Relaxed structures from a DFT study of these cases:
- an O vacancy near the interface of amorphous Al2O3 on amorphous InGa3Zn2O8
- an O vacancy with added N near the interface of amorphous Al2O3 on amorphous InGa3Zn2O8

They can include metastable forms and reference structures, such as a clean host or a free molecule. Learned potentials proposed many of the starting structures, and made any amorphous part.

A periodic cell (Al52Ga30In10NO157Zn20, charge +3, net moment 2 μB), relaxed in HSE06:
270
Lattice="11 0 0 0 11 0 0 0 25.3497" pbc="T T T"
Ga 8.377 3.919 0.211
O 7.891 9.388 0.204
O 0.297 9.915 0.285
In 2.543 3.894 0.405
O 5.61 7.19 0.623
Zn 7.521 0.317 0.677
Zn 3.627 0.683 0.664
Ga 5.557 5.24 0.918
Ga 9.6 9.101 0.917
Ga 3.462 7.325 0.959
O 3.704 5.46 1.118
O 8.961 5.482 1.117
O 5.829 3.199 1.19
In 10.99 6.198 1.218
O 1.537 7.717 1.171
O 8.982 2.859 1.616
O 0.375 1.02 1.73
O 3 2.302 1.666
Zn 10.923 2.9 1.652
O 3.289 10.149 1.76
Zn 1.46 9.66 1.89
O 6.28 0.348 2.185
O 8.98 10.538 2.161
O 0.757 4.49 2.323
O 9.87 7.798 2.305
Ga 6.022 2.088 2.595
Zn 8.304 6.435 2.709
O 3.951 7.816 2.72
O 5.998 5.509 2.752
O 7.233 8.012 3.043
Ga 10.321 0.383 3.085
Zn 8.6 3.714 3.242
Ga 5.619 7.274 3.293
Ga 2.794 1.998 3.436
Ga 3.85 9.919 3.463
In 7.281 10.001 3.456
O 0.356 9.821 3.578
O 4.627 2.537 3.83
Zn 4.728 4.577 3.824
O 0.897 6.725 3.897
O 7.24 2.44 3.952
Ga 10.661 8.079 3.96
Ga 1.235 4.825 4.062
O 2.832 0.36 4.175
Zn 2.761 7.135 4.178
O 9.999 1.755 4.292
O 8.664 5.267 4.278
O 5.411 9.79 4.412
O 1.729 2.948 4.558
O 3.083 5.22 4.639
O 2.928 8.89 4.957
O 5.184 7.201 5.117
Zn 1.554 10.285 5.1
O 8.494 10.648 5.057
Ga 8.298 1.506 5.172
Ga 5.458 2.479 5.517
O 5.855 4.277 5.578
O 9.98 8.011 5.641
Zn 10.695 2.876 5.801
O 0.494 4.67 5.808
Ga 4.566 8.791 5.901
In 7.744 5.016 6.139
O 6.645 1.257 6.22
Zn 4.717 5.849 6.351
O 8.76 2.846 6.457
In 2.396 3.82 6.472
Zn 10.684 6.297 6.543
O 4.005 2.398 6.685
O 0.522 10.244 6.704
In 9.047 9.536 6.752
O 4.447 10.384 6.949
O 7.029 9.168 7.271
Ga 6.21 10.788 7.259
O 0.883 2.413 7.46
O 9.119 5.693 7.457
O 1.231 7 7.506
Zn 1.5 0.574 7.648
O 6.237 5.963 7.626
O 3.579 5.024 7.7
O 4.128 7.949 7.667
Ga 0.76 8.693 7.788
O 8.748 0.242 8.343
In 7.928 2.187 8.31
Ga 4.351 1.847 8.383
O 10.023 8.767 8.49
Ga 3.733 9.644 8.557
O 6.024 1.051 8.697
Zn 2.785 6.616 8.665
In 6.088 7.748 8.723
O 3.047 0.677 8.841
Ga 5.335 4.766 8.852
O 1.949 9.437 8.928
O 7.021 3.905 9.004
Ga 0.268 2.646 9.211
Zn 8.678 5.015 9.16
O 9.52 3.081 9.587
O 4.412 3.224 9.589
O 5.23 9.471 9.636
O 0.125 0.867 9.922
O 1.471 3.895 9.87
O 4.71 6.203 9.915
Ga 9.372 7.84 9.916
O 7.643 7.32 10.01
Ga 9.486 10.904 10.005
Zn 1.83 10.982 10.32
Zn 5.924 0.061 10.367
O 9.824 6.124 10.477
O 1.909 6.867 10.611
Ga 3.012 3.313 10.746
O 8.096 0.741 11.118
O 9.73 9.362 11.059
In 0.6 5.374 11.208
O 2.821 9.784 11.39
O 2.498 1.723 11.524
In 9.214 2.572 11.705
Zn 7.913 6.112 11.68
Ga 4.434 6.228 11.726
Ga 2.102 8.217 11.855
O 3.58 4.54 12.041
O 5.426 0.673 12.098
O 10.971 3.576 12.156
O 8.03 4.231 12.232
O 6.1 6.683 12.352
Zn 3.668 0.088 12.528
Ga 7.101 0.587 12.783
Ga 1.162 1.561 12.813
O 3.498 7.421 12.845
O 10.4 1.11 12.932
Ga 9.834 8.993 12.904
O 8.542 7.652 13.019
O 0.598 8.323 13.07
O 0.628 5.69 13.36
Ga 6.771 8.001 13.418
O 2.044 0.132 13.593
O 8.057 1.883 13.718
O 6.975 9.927 13.696
Zn 3.349 3.927 13.777
Al 7.904 3.9 13.94
Al 0.171 4.099 13.917
O 1.551 2.906 14.021
O 5.947 3.342 14.032
Al 0.624 7.095 14.376
O 9.64 9.987 14.488
O 9.553 3.873 14.616
Al 3.745 7.513 14.62
Ga 9.615 0.991 14.674
N 5.499 2.428 14.744
O 7.464 5.475 14.796
O 4.144 5.715 14.961
O 5.735 7.598 14.952
O 3.466 9.301 15.04
Al 2.13 10.541 15.207
O 2.102 6.958 15.288
Al 7.428 10.011 15.417
O 10.244 7.336 15.465
Al 5.842 5.821 15.555
O 3.184 3.593 15.713
O 0.805 4.398 15.827
O 10.705 1.97 15.925
Al 1.53 2.599 15.895
Al 2.483 5.313 15.926
Al 8.603 6.579 15.864
O 8.313 0.365 16.035
O 8.145 8.463 16.044
O 0.773 9.728 16.033
O 2.408 1.064 16.067
Al 10.078 9.058 16.072
Al 4.673 3.054 16.431
Al 9.889 3.608 16.429
O 5.934 9.818 16.364
Al 4.247 9.474 16.621
O 5.785 4.355 16.673
O 8.112 2.894 16.935
O 9.076 5.198 16.911
O 6.952 6.465 17.041
Al 6.373 8.163 16.959
O 4.437 7.79 17.179
Al 7.422 4.476 17.385
O 3.038 10.249 17.524
Al 8.042 1.242 17.558
O 2.731 5.447 17.644
O 4.458 1.972 17.701
O 1.683 2.684 17.81
Al 1.303 9.685 17.767
Al 2.817 1.067 17.944
O 10.334 9.172 18.048
O 10.396 3.505 18.208
Al 3.112 7.107 18.212
O 1.598 8.022 18.217
O 6.648 0.581 18.386
Al 1.408 4.423 18.439
O 9.513 0.89 18.496
O 0.283 5.762 18.549
O 1.077 0.285 18.55
Al 0.057 1.876 18.558
O 6.965 8.525 18.569
Al 9.634 5.097 18.956
O 9.193 6.922 19.045
Al 10.954 7.461 18.953
O 7.655 4.882 19.084
Al 7.456 6.865 19.06
Al 5.298 1.529 19.259
Al 9.622 10.319 19.336
O 4.798 9.384 19.625
Al 6.504 10.02 19.583
O 3.539 0.939 19.669
O 3.629 6.831 19.836
O 6.136 2.923 20.126
O 2.045 4.313 20.127
O 6.106 6.465 20.134
O 0.639 1.952 20.245
O 8.162 10.182 20.237
Al 1.147 0.203 20.475
Al 6.262 4.71 20.565
Al 5.043 7.877 20.645
O 2.218 9.768 20.562
O 5.849 0.481 20.682
O 9.944 4.756 20.671
O 0.368 7.505 20.663
O 10.62 10.348 20.744
Al 3.89 10.467 20.705
Al 3.107 5.547 20.904
Al 1.447 3.069 21.278
O 4.516 4.593 21.396
O 6.438 8.773 21.405
Al 6.741 1.836 21.505
Al 0.204 5.857 21.572
Al 1.867 8.201 21.552
O 3.738 8.309 21.88
Al 7.806 9.671 21.903
O 8.41 2.391 21.961
O 7.331 4.903 22.029
O 1.958 6.312 21.982
Al 9.019 4.254 22.141
O 1.149 0.45 22.258
O 2.815 2.477 22.266
O 0.546 4.033 22.401
O 4.035 10.974 22.487
Al 10.778 10.225 22.585
Al 4.271 3.388 22.672
O 9.26 9.093 22.711
O 5.76 2.462 22.849
O 9.908 6.058 22.769
O 7.269 0.167 22.852
O 0.954 8.875 23.035
Al 2.609 0.853 23.055
O 5.141 6.469 23.279
Al 6.689 5.799 23.427
Al 8.614 1.453 23.478
Al 9.368 7.505 23.541
Al 4.321 7.962 23.484
Al 5.518 10.864 23.494
O 10.091 0.519 23.863
O 9.362 3.759 23.934
O 7.689 7.155 23.993
Al 0.123 3.99 24.077
O 5.533 9.181 24.065
O 4.149 3.499 24.422
O 2.994 8.051 24.629
O 2.186 0.563 24.696
Al 5.803 2.611 24.767
O 6.711 4.613 24.804
Al 1.155 8.416 24.778
O 5.229 0.875 24.908
O 7.626 1.953 24.871
O 1.002 5.176 25.006
O 10.375 7.728 24.979
Al 6.685 8.222 25.029
O 0.607 2.618 25.071
Al 0.483 0.771 25.225

A periodic cell (Al52Ga30In10O158Zn20), relaxed in r2SCAN:
270
Lattice="11 0 0 0 11 0 0 0 25.3497" pbc="T T T"
Ga 8.382 3.901 0.231
O 7.878 9.374 0.224
O 0.295 9.903 0.287
In 2.528 3.891 0.436
Zn 7.565 0.329 0.712
Zn 3.628 0.66 0.674
O 5.633 7.187 0.75
Ga 9.595 9.088 0.927
Ga 5.554 5.228 0.964
Ga 3.441 7.329 1.007
O 5.797 3.184 1.208
O 3.695 5.46 1.159
O 8.961 5.457 1.169
In 10.991 6.185 1.247
O 1.521 7.721 1.201
O 8.983 2.815 1.62
O 2.998 2.27 1.668
Zn 10.924 2.862 1.688
O 3.296 10.09 1.724
O 0.366 0.982 1.769
Zn 1.443 9.698 1.91
O 8.982 10.55 2.138
O 6.269 0.34 2.179
O 0.796 4.45 2.31
O 9.862 7.792 2.321
Ga 6.028 2.084 2.619
O 6.003 5.487 2.809
Zn 8.306 6.387 2.776
O 3.926 7.798 2.783
O 7.261 7.974 3.128
Ga 10.286 0.371 3.16
Zn 8.681 3.659 3.286
Ga 5.619 7.267 3.334
Ga 2.808 1.985 3.446
Ga 3.841 9.838 3.449
In 7.277 9.994 3.462
O 0.369 9.819 3.603
O 7.264 2.441 3.946
O 4.63 2.524 3.857
Zn 4.753 4.563 3.904
O 0.921 6.696 3.863
Ga 10.693 8.062 3.962
O 2.852 0.319 4.13
Ga 1.246 4.787 4.07
O 9.986 1.838 4.29
O 8.702 5.219 4.322
Zn 2.769 7.111 4.303
O 5.409 9.726 4.39
O 1.737 2.922 4.564
O 3.081 5.191 4.67
O 8.634 10.656 4.933
O 2.932 8.882 5.027
Zn 1.593 10.323 5.137
Ga 8.282 1.495 5.213
O 5.149 7.179 5.165
Ga 5.454 2.426 5.56
O 5.862 4.236 5.633
O 10.007 7.972 5.635
O 0.486 4.667 5.808
Zn 10.662 2.886 5.868
Ga 4.599 8.803 5.967
O 6.612 1.11 6.093
In 7.767 4.959 6.216
Zn 4.749 5.838 6.428
O 8.717 2.835 6.511
In 2.408 3.825 6.514
Zn 10.701 6.287 6.579
O 4.005 2.391 6.72
In 9.078 9.534 6.692
O 0.516 10.256 6.681
O 4.49 10.398 6.974
O 7.043 9.126 7.195
O 0.92 2.433 7.436
Ga 6.266 10.774 7.358
O 9.15 5.703 7.497
O 1.294 7.002 7.455
O 3.586 5.048 7.746
O 6.263 5.968 7.676
Zn 1.452 0.552 7.752
O 4.165 7.984 7.78
Ga 0.808 8.693 7.752
O 8.822 0.225 8.066
Ga 4.389 1.866 8.433
In 8.005 2.184 8.494
O 10.074 8.814 8.478
Ga 3.804 9.731 8.648
O 6.084 1.128 8.677
Zn 2.808 6.637 8.734
In 6.122 7.783 8.784
O 3.095 0.683 8.871
O 1.978 9.479 8.881
Ga 5.396 4.781 8.951
O 7.083 3.956 9.097
Ga 0.337 2.72 9.204
Zn 8.725 5.086 9.255
O 4.449 3.24 9.64
O 9.621 3.199 9.552
O 5.427 9.657 9.598
O 0.218 0.856 9.692
O 1.555 3.952 9.837
Ga 9.568 10.905 9.764
Ga 9.458 7.908 9.948
O 4.761 6.206 10.002
O 7.723 7.366 10.002
Zn 1.845 10.982 10.344
O 9.93 6.204 10.444
Zn 6.266 0.188 10.502
O 8.186 0.966 10.551
O 1.922 6.875 10.596
Ga 3.034 3.331 10.805
O 9.827 9.484 10.993
In 0.62 5.347 11.236
O 2.904 9.748 11.308
O 2.428 1.713 11.471
In 9.11 2.542 11.697
Zn 7.918 6.269 11.732
Ga 4.465 6.178 11.837
Ga 2.119 8.22 11.859
O 5.351 0.79 12.074
O 0.001 3.468 12.1
O 8.244 4.407 12.138
O 3.58 4.495 12.133
O 6.108 6.851 12.364
Zn 3.603 0.154 12.461
Ga 1.036 1.589 12.746
O 10.262 1.041 12.847
O 3.486 7.426 12.863
O 8.499 7.92 12.91
Ga 9.866 9.186 12.872
O 0.588 8.342 13.049
O 0.485 5.675 13.344
O 1.917 0.071 13.458
Ga 6.746 8.182 13.466
Ga 6.32 1.029 13.61
O 7.91 2.015 13.641
Zn 4.215 3.535 13.722
Al 7.836 4.076 13.831
O 6.03 4.218 13.79
Al 0.147 4.046 13.903
O 6.787 10.099 13.856
O 1.403 2.784 14.041
Al 0.587 7.084 14.358
O 9.667 10.068 14.511
Ga 9.506 1.063 14.631
O 9.515 3.802 14.586
O 5.111 1.791 14.748
Al 3.709 7.489 14.658
O 7.7 5.708 14.766
O 4.114 5.747 14.936
Al 5.883 5.525 15.02
O 5.765 7.55 14.979
O 3.413 9.301 15.029
Al 2.06 10.524 15.087
O 2.059 6.91 15.26
O 10.257 7.369 15.489
Al 7.348 10.025 15.528
O 3.258 3.501 15.592
Al 1.577 2.558 15.824
O 0.817 4.342 15.822
Al 2.572 5.202 15.792
O 8.199 0.455 15.996
O 2.373 0.975 16.035
O 10.643 1.913 15.975
Al 8.635 6.64 15.962
Al 10.069 9.086 16.048
O 0.781 9.708 16.026
O 8.17 8.519 16.061
Al 4.81 2.822 16.173
Al 9.893 3.598 16.402
O 5.864 4.252 16.45
O 5.87 9.772 16.442
Al 4.18 9.488 16.613
O 9.134 5.2 16.948
Al 6.227 8.016 16.882
O 8.154 2.937 16.998
O 4.345 7.784 17.143
O 7.047 6.446 17.166
Al 7.386 4.533 17.332
Al 8.057 1.294 17.547
O 2.692 5.394 17.556
O 3.062 10.251 17.627
O 4.474 1.99 17.651
Al 1.32 9.687 17.746
O 1.702 2.623 17.764
Al 2.84 1.084 17.895
Al 3.051 7.036 18.141
O 10.31 9.175 18.052
O 10.472 3.509 18.203
O 1.575 8.019 18.204
Al 1.36 4.388 18.341
O 6.65 0.617 18.356
O 9.482 0.873 18.522
Al 0.067 1.841 18.502
O 6.885 8.533 18.496
O 1.049 0.251 18.564
O 0.287 5.774 18.594
Al 9.616 5.091 18.917
Al 10.933 7.478 18.933
Al 7.435 6.884 18.979
O 7.645 4.843 19.085
O 9.177 6.935 19.06
Al 5.277 1.592 19.215
Al 9.581 10.287 19.34
Al 6.49 10.077 19.399
O 3.54 0.989 19.657
O 4.842 9.395 19.707
O 3.601 6.822 19.78
O 6.109 2.948 20.126
O 2.033 4.271 20.065
O 6.102 6.476 20.1
O 0.614 1.928 20.227
O 8.088 10.072 20.221
Al 1.114 0.187 20.469
Al 6.296 4.735 20.518
O 5.843 0.505 20.65
O 2.242 9.788 20.598
O 9.912 4.753 20.655
O 0.34 7.555 20.657
Al 5.041 7.863 20.659
Al 3.913 10.538 20.687
Al 3.075 5.524 20.828
O 10.574 10.344 20.76
Al 1.426 3.061 21.239
O 4.501 4.629 21.397
Al 6.696 1.864 21.489
Al 0.159 5.88 21.51
Al 1.865 8.188 21.54
O 6.381 8.595 21.651
O 1.912 6.264 21.924
O 3.71 8.196 21.904
Al 7.738 9.589 21.9
O 8.381 2.361 21.983
O 7.322 4.899 22.035
Al 9.02 4.244 22.142
O 1.123 0.437 22.27
O 2.8 2.477 22.257
O 0.495 3.978 22.39
O 4.031 10.957 22.497
Al 10.753 10.199 22.587
Al 4.245 3.421 22.67
O 9.899 6.07 22.748
O 9.229 9.073 22.718
O 7.231 0.103 22.872
O 5.741 2.491 22.852
O 0.944 8.855 23.042
Al 2.593 0.851 23.052
Al 8.555 1.363 23.468
Al 6.687 5.769 23.453
O 5.112 6.392 23.462
Al 4.312 7.908 23.505
Al 5.495 10.805 23.532
Al 9.347 7.49 23.552
O 10.061 0.487 23.88
O 9.348 3.809 23.954
Al 0.115 3.976 24.075
O 7.685 7.115 24.057
O 5.47 9.148 24.169
O 4.121 3.495 24.432
O 2.975 8.011 24.649
O 2.175 0.561 24.704
Al 5.783 2.61 24.772
O 6.713 4.58 24.836
Al 1.149 8.397 24.788
O 5.205 0.873 24.905
O 7.614 1.929 24.872
O 0.995 5.176 25
O 10.364 7.709 24.991
O 0.575 2.602 25.092
Al 6.667 8.193 25.079
Al 0.466 0.756 25.24
